Relaxed structures: TiNbCr4

In TiNbCr4, every Cr atom was replaced by Mo or Ta. Each began in the structure of TiNbCr4, and the atoms and the lattice relaxed within its symmetry.

TiNbCr4 (F-43m), relaxed in MS1 (VASP):
{"group": "F-43m", "cell": {"a": 6.832}, "sites": [["Cr", "16e", 0.125, 0.125, 0.375], ["Nb", "4d", 0.25, 0.25, 0.75], ["Ti", "4a", 0, 0, 0]]}

TiNbMo4 (F-43m), relaxed in PBEsol (our DFT code):
{"group": "F-43m", "cell": {"a": 7.358}, "sites": [["Mo", "16e", 0.1249, 0.1249, 0.3751], ["Nb", "4d", 0.25, 0.25, 0.75], ["Ti", "4a", 0, 0, 0]]}

TiNbMo4 (F-43m), relaxed in LDA (GPAW):
{"group": "F-43m", "cell": {"a": 7.297}, "sites": [["Mo", "16e", 0.1249, 0.1249, 0.6249], ["Nb", "4c", 0.25, 0.25, 0.25], ["Ti", "4a", 0, 0, 0]]}

TiNbMo4 (F-43m), relaxed in MS1 (VASP):
{"group": "F-43m", "cell": {"a": 7.4}, "sites": [["Mo", "16e", 0.1249, 0.1249, 0.3751], ["Nb", "4d", 0.25, 0.25, 0.75], ["Ti", "4a", 0, 0, 0]]}

TiNbMo4 (F-43m), relaxed in HSE06 (our DFT code):
{"group": "F-43m", "cell": {"a": 7.372}, "sites": [["Mo", "16e", 0.1249, 0.1249, 0.6249], ["Nb", "4c", 0.25, 0.25, 0.25], ["Ti", "4a", 0, 0, 0]]}

TiNbTa4 (F-43m), relaxed in PBEsol (our DFT code):
{"group": "F-43m", "cell": {"a": 7.61}, "sites": [["Nb", "4d", 0.25, 0.25, 0.75], ["Ta", "16e", 0.125, 0.125, 0.375], ["Ti", "4a", 0, 0, 0]]}

TiNbTa4 (F-43m), relaxed in LDA (GPAW):
{"group": "F-43m", "cell": {"a": 7.544}, "sites": [["Nb", "4d", 0.25, 0.25, 0.75], ["Ta", "16e", 0.125, 0.125, 0.375], ["Ti", "4a", 0, 0, 0]]}

TiNbTa4 (F-43m), relaxed in MS1 (VASP):
{"group": "F-43m", "cell": {"a": 7.616}, "sites": [["Nb", "4d", 0.25, 0.25, 0.75], ["Ta", "16e", 0.1251, 0.1251, 0.3749], ["Ti", "4a", 0, 0, 0]]}

TiNbTa4 (F-43m), relaxed in HSE06 (our DFT code):
{"group": "F-43m", "cell": {"a": 7.648}, "sites": [["Nb", "4d", 0.25, 0.25, 0.75], ["Ta", "16e", 0.1251, 0.1251, 0.3749], ["Ti", "4a", 0, 0, 0]]}

TiNbTa4 (F-43m), held on the lattice of TiNbCr4, relaxed in r2SCAN (our DFT code):
{"group": "F-43m", "cell": {"a": 6.866}, "sites": [["Nb", "4c", 0.25, 0.25, 0.25], ["Ta", "16e", 0.1251, 0.1251, 0.6251], ["Ti", "4a", 0, 0, 0]]}

TiNbTa4 (F-43m), held on the lattice of TiNbCr4, relaxed in PBEsol (our DFT code):
{"group": "F-43m", "cell": {"a": 6.823}, "sites": [["Nb", "4d", 0.25, 0.25, 0.75], ["Ta", "16e", 0.1251, 0.1251, 0.3749], ["Ti", "4a", 0, 0, 0]]}

TiNbTa4 (F-43m), held on the lattice of TiNbCr4, relaxed in LDA (GPAW):
{"group": "F-43m", "cell": {"a": 6.76}, "sites": [["Nb", "4d", 0.25, 0.25, 0.75], ["Ta", "16e", 0.1251, 0.1251, 0.3749], ["Ti", "4a", 0, 0, 0]]}

TiNbTa4 (F-43m), held on the lattice of TiNbCr4, relaxed in MS1 (VASP):
{"group": "F-43m", "cell": {"a": 6.832}, "sites": [["Nb", "4c", 0.25, 0.25, 0.25], ["Ta", "16e", 0.1251, 0.1251, 0.6251], ["Ti", "4a", 0, 0, 0]]}

TiNbTa4 (F-43m), held on the lattice of TiNbCr4, relaxed in HSE06 (our DFT code):
{"group": "F-43m", "cell": {"a": 6.823}, "sites": [["Nb", "4c", 0.25, 0.25, 0.25], ["Ta", "16e", 0.1251, 0.1251, 0.6251], ["Ti", "4a", 0, 0, 0]]}
